Relaxed structures: Im-3m V(100) on Fm-3m CaS(100)

9 cells of V(100) on 5 of CaS(100), with [010] along [01-3]; the film is strained by +0.6% and +0.6% in the plane and −0.5% along its normal. The learned potential PET-MAD placed the film on the substrate, for up to three pairs of terminations. DFT then relaxed up to 6 Å on each side of the interface, with the rest of the substrate held and the rest of the film rigid, and the same atoms of each slab alone.

The interface (Ca35S35V72), relaxed in r2SCAN+rVV10:
142
Lattice="4.0193 8.0386 0 -8.0386 4.0193 0 0 0 43.2" pbc="T T F"
S -2.006 2.008 6.814
S -6.026 6.027 6.814
S -2.006 6.027 6.814
S 2.013 6.027 6.814
S -2.006 10.046 6.814
Ca -4.016 4.017 6.895
Ca 0.003 4.017 6.895
Ca -4.016 8.036 6.895
Ca 0.003 8.036 6.895
Ca -4.016 12.055 6.895
S 0 -0.001 9.689
Ca -2.007 2.009 9.654
S -4.019 4.019 9.689
S 0 4.019 9.689
Ca -6.027 6.028 9.654
Ca -2.007 6.028 9.654
Ca 2.012 6.028 9.654
S -4.019 8.038 9.689
S 0 8.038 9.689
Ca -2.007 10.047 9.654
Ca 0 0 12.511
S -2.01 2.01 12.511
Ca -4.019 4.019 12.511
Ca 0 4.019 12.511
S -6.029 6.029 12.511
S -2.01 6.029 12.511
S 2.01 6.029 12.511
Ca -4.019 8.039 12.511
Ca 0 8.039 12.511
S -2.01 10.048 12.511
S 0 0 15.354
Ca -2.01 2.01 15.354
S -4.019 4.019 15.354
S 0 4.019 15.354
Ca -6.029 6.029 15.354
Ca -2.01 6.029 15.354
Ca 2.01 6.029 15.354
S -4.019 8.039 15.354
S 0 8.039 15.354
Ca -2.01 10.048 15.354
Ca 0 0 18.196
S -2.01 2.01 18.196
Ca -4.019 4.019 18.196
Ca 0 4.019 18.196
S -6.029 6.029 18.196
S -2.01 6.029 18.196
S 2.01 6.029 18.196
Ca -4.019 8.039 18.196
Ca 0 8.039 18.196
S -2.01 10.048 18.196
Ca -2.01 2.021 21.028
S -4.036 4.011 21.016
S 0.001 4.018 21.048
Ca -6.039 6.03 21.027
Ca -1.998 6.029 21.023
Ca 2.01 6.019 21.028
S -4.003 8.048 21.021
S -0.008 8.055 21.021
Ca -2.009 10.048 21.022
S -4.011 12.043 21.021
Ca -3.974 4.152 23.798
S -1.989 6.095 23.84
Ca -4.056 7.914 23.811
Ca 0.122 7.989 23.811
Ca 3.891 8.086 23.806
S -2.091 2.033 23.862
Ca 0 4.02 23.918
S -6.049 5.955 23.86
S 2.088 6.01 23.857
S -2.003 10.055 24.392
V -4.108 2.369 26.188
V -6.359 3.921 26.191
V -1.65 8.187 26.212
V -3.9 9.719 26.198
V -1.524 1.579 26.266
V -2.439 5.581 26.256
V -5.579 6.514 26.265
V 1.548 6.484 26.265
V 0.013 4.037 26.834
V -4.61 4.673 27.538
V -3.403 7.421 27.542
V 3.397 7.448 27.542
V 0.65 8.664 27.544
V 0.673 1.913 27.68
V -2.106 3.379 27.676
V 2.132 4.695 27.682
V -0.646 6.159 27.677
V -1.995 10.067 27.745
V -1.331 1.329 29.121
V -4.003 2.694 29.11
V -6.676 4.036 29.11
V -2.694 5.385 29.118
V -5.317 6.709 29.121
V 1.359 6.747 29.123
V -1.331 8.059 29.112
V -4.007 9.401 29.112
V 0.012 4.038 29.317
V -4.657 4.722 30.606
V -3.352 7.373 30.608
V 3.351 7.404 30.608
V 0.699 8.711 30.609
V -1.994 10.068 30.609
V 0.697 2.006 30.659
V -2.017 3.357 30.657
V 2.046 4.72 30.66
V -0.667 6.071 30.659
V -1.324 1.358 32.077
V -4.004 2.698 32.077
V -6.684 4.037 32.077
V 0.015 4.037 32.077
V -2.664 5.377 32.077
V -5.344 6.717 32.077
V 1.355 6.717 32.077
V -1.324 8.057 32.077
V -4.004 9.396 32.077
V 0.685 2.026 33.595
V -1.995 3.366 33.595
V -4.674 4.705 33.595
V 2.025 4.705 33.595
V -0.655 6.045 33.595
V -3.334 7.385 33.595
V 3.364 7.385 33.595
V 0.685 8.725 33.595
V -1.995 10.064 33.595
V -1.325 1.352 35.087
V -4.005 2.692 35.087
V -6.684 4.032 35.087
V 0.015 4.032 35.087
V -2.665 5.371 35.087
V -5.344 6.711 35.087
V 1.354 6.711 35.087
V -1.325 8.051 35.087
V -4.005 9.391 35.087
V 0.683 2.017 36.41
V -1.996 3.357 36.41
V -4.676 4.697 36.41
V 2.023 4.697 36.41
V -0.656 6.037 36.41
V -3.336 7.376 36.41
V 3.363 7.376 36.41
V 0.683 8.716 36.41
V -1.996 10.056 36.41

The strained slab of Im-3m V(100) alone (V72), relaxed in r2SCAN+rVV10:
72
Lattice="4.0193 8.0386 0 -8.0386 4.0193 0 0 0 24" pbc="T T F"
V -1.321 1.358 6.973
V -4.001 2.697 6.973
V -6.68 4.037 6.973
V 0.019 4.037 6.973
V -2.661 5.377 6.973
V -5.34 6.717 6.973
V 1.359 6.717 6.973
V -1.321 8.056 6.973
V -4 9.396 6.973
V 0.689 2.03 8.264
V -1.99 3.369 8.264
V -4.67 4.709 8.264
V 2.029 4.709 8.264
V -0.65 6.049 8.264
V -3.33 7.389 8.264
V 3.369 7.389 8.264
V 0.689 8.728 8.264
V -1.99 10.068 8.264
V -1.32 1.361 9.753
V -4 2.701 9.753
V -6.679 4.04 9.753
V 0.02 4.041 9.753
V -2.66 5.38 9.753
V -5.339 6.72 9.753
V 1.359 6.72 9.753
V -1.32 8.06 9.753
V -4 9.399 9.753
V 0.69 2.032 11.28
V -1.989 3.372 11.28
V -4.669 4.712 11.28
V 2.03 4.712 11.28
V -0.65 6.052 11.28
V -3.329 7.391 11.28
V 3.37 7.391 11.28
V 0.69 8.731 11.28
V -1.989 10.071 11.28
V -1.319 1.363 12.716
V -3.999 2.703 12.716
V -6.678 4.042 12.716
V 0.021 4.042 12.716
V -2.659 5.382 12.716
V -5.338 6.722 12.716
V 1.361 6.722 12.716
V -1.319 8.062 12.716
V -3.999 9.402 12.716
V 0.69 2.031 14.233
V -1.989 3.371 14.233
V -4.669 4.71 14.233
V 2.03 4.71 14.233
V -0.649 6.05 14.233
V -3.329 7.39 14.233
V 3.37 7.39 14.233
V 0.69 8.73 14.233
V -1.989 10.069 14.233
V -1.32 1.357 15.726
V -3.999 2.697 15.726
V -6.679 4.037 15.726
V 0.02 4.037 15.726
V -2.659 5.376 15.726
V -5.339 6.716 15.726
V 1.36 6.716 15.726
V -1.32 8.056 15.726
V -3.999 9.396 15.726
V 0.689 2.022 17.048
V -1.991 3.362 17.048
V -4.67 4.702 17.048
V 2.028 4.702 17.048
V -0.651 6.042 17.048
V -3.331 7.381 17.048
V 3.368 7.381 17.048
V 0.689 8.721 17.048
V -1.991 10.061 17.048
